Relaxed surfaces of HfTiRu2 (Fm-3m)

Miller indices refer to the conventional cell with roughly a = 6.3 Å. A slab's termination, or an adsorbate's site, needn't be the most stable one. Unless it was free, the lattice is the bulk crystal's, which may come from another functional.

A (110) slab (7 Hf, 14 Ru and 7 Ti atoms), relaxed in r2SCAN:
28
Lattice="4.4586 0 0 0 6.3054 0 0 0 28.3758" pbc="T T F"
Hf 0 0 7.409
Ti 0 3.153 7.575
Ru 2.229 1.587 7.658
Ru 2.229 4.719 7.658
Ti 2.229 0 9.64
Ru 0 1.563 9.731
Hf 2.229 3.153 9.75
Ru 0 4.742 9.731
Hf 0 0 11.939
Ru 2.229 1.575 11.978
Ti 0 3.153 11.966
Ru 2.229 4.731 11.978
Ti 2.229 0 14.188
Ru 0 1.571 14.188
Hf 2.229 3.153 14.188
Ru 0 4.734 14.188
Hf 0 0 16.437
Ru 2.229 1.575 16.398
Ti 0 3.153 16.41
Ru 2.229 4.731 16.398
Ru 0 1.563 18.644
Hf 2.229 3.153 18.626
Ru 0 4.742 18.644
Ti 2.229 0 18.736
Ru 2.229 1.587 20.717
Ru 2.229 4.719 20.717
Ti 0 3.153 20.801
Hf 0 0 20.967

A (331) slab (16 Hf, 32 Ru and 16 Ti atoms), relaxed in r2SCAN:
64
Lattice="8.9172 0 0 2.2293 9.7173 0 0 0 26.5724" pbc="T T F"
Ti 4.454 3.002 7.755
Ru 2.445 1.487 8.089
Ru 6.458 1.491 8.077
Hf 6.683 9.584 8.149
Hf 2.229 9.663 8.239
Ru 4.416 8.126 8.733
Ru 8.971 8.162 8.737
Ti 6.661 6.623 9.025
Ti 2.252 6.664 8.988
Ru 4.461 5.026 9.369
Ru 8.912 5.213 9.476
Hf 2.133 3.603 9.585
Hf 6.784 3.59 9.58
Ru 8.92 1.994 10.033
Ru 4.456 2.038 10.084
Ti 2.26 0.504 10.33
Ti 6.655 0.509 10.329
Ru 2.234 8.705 10.754
Ru 6.685 8.692 10.765
Hf 4.454 7.156 11.129
Hf 8.921 7.183 11.146
Ru 2.245 5.637 11.492
Ru 6.671 5.634 11.496
Ti 4.465 4.083 11.777
Ti 8.91 4.119 11.812
Ru 2.229 2.582 12.18
Ru 6.688 2.581 12.179
Hf 8.925 1.049 12.538
Hf 4.451 1.032 12.579
Ru 4.457 9.207 12.917
Ru 8.921 9.223 12.931
Ti 2.241 7.682 13.285
Ti 6.676 7.661 13.288
Ru 8.914 6.12 13.642
Ru 4.46 6.136 13.656
Hf 2.237 4.593 13.993
Hf 6.68 4.577 14.034
Ru 4.459 3.044 14.393
Ru 8.917 3.045 14.393
Ti 2.223 1.542 14.795
Ti 6.695 1.507 14.761
Ru 2.246 9.709 15.076
Ru 6.672 9.706 15.08
Hf 4.463 8.187 15.444
Hf 8.913 8.161 15.426
Ru 6.683 6.638 15.818
Ru 2.232 6.651 15.807
Ti 4.428 5.122 16.243
Ti 8.95 5.117 16.243
Ru 2.232 3.587 16.489
Ru 6.685 3.632 16.539
Hf 4.555 2.022 16.988
Hf 8.821 2.035 16.992
Ru 6.694 0.413 17.097
Ru 2.227 0.6 17.203
Ti 2.257 8.72 17.547
Ti 6.665 8.679 17.585
Ru 4.501 7.217 17.84
Ru 8.864 7.181 17.836
Hf 6.688 5.68 18.333
Hf 2.234 5.759 18.423
Ru 4.243 4.139 18.483
Ru 9.148 4.134 18.495
Ti 2.234 2.624 18.817

A (111) slab (4 Hf, 8 Ru and 4 Ti atoms), relaxed in r2SCAN with the first 6 atoms held:
16
Lattice="4.4586 0 0 -2.2293 3.8612 0 0 0 28.6516" pbc="T T F"
Ru 0 0 12.051
Hf 0 2.574 12.961
Ru 2.229 1.287 13.871
Ti 0 0 14.781
Ru 0 2.574 15.691
Hf 2.229 1.287 16.601
Ti 0 2.574 7.718
Ru 2.229 1.287 8.527
Hf 0 0 9.268
Ru 0 2.574 10.224
Ti 2.229 1.287 11.125
Ru 0 0 17.504
Ti 0 2.574 18.476
Ru 2.229 1.287 19.281
Hf 0 0 20.228
Ru 0 2.574 20.841

A (211) slab (8 Hf, 16 Ru and 8 Ti atoms), relaxed in r2SCAN:
32
Lattice="4.4586 0 0 0 10.9213 0 0 0 24.0096" pbc="T T F"
Hf 0 0.09 7.529
Ru 0 2.652 7.733
Ti 0 5.522 7.706
Ru 0 8.212 7.768
Ti 2.229 1.877 8.72
Hf 2.229 7.353 8.715
Ru 2.229 4.651 8.804
Ru 2.229 10.149 8.79
Ti 0 9.092 10.025
Ru 0 0.886 10.083
Hf 0 3.609 10.093
Ru 0 6.355 10.081
Ti 2.229 5.486 11.318
Ru 2.229 8.176 11.34
Hf 2.229 10.911 11.333
Ru 2.229 2.717 11.371
Ru 0 4.564 12.639
Ti 0 1.794 12.692
Hf 0 7.291 12.676
Ru 0 10.026 12.67
Ru 2.229 0.925 13.928
Hf 2.229 3.672 13.916
Ru 2.229 6.395 13.927
Ti 2.229 9.11 13.984
Ru 0 2.629 15.206
Ru 0 8.053 15.22
Ti 0 5.404 15.29
Hf 0 10.849 15.295
Ru 2.229 9.99 16.242
Ti 2.229 1.758 16.303
Ru 2.229 4.629 16.277
Hf 2.229 7.191 16.481
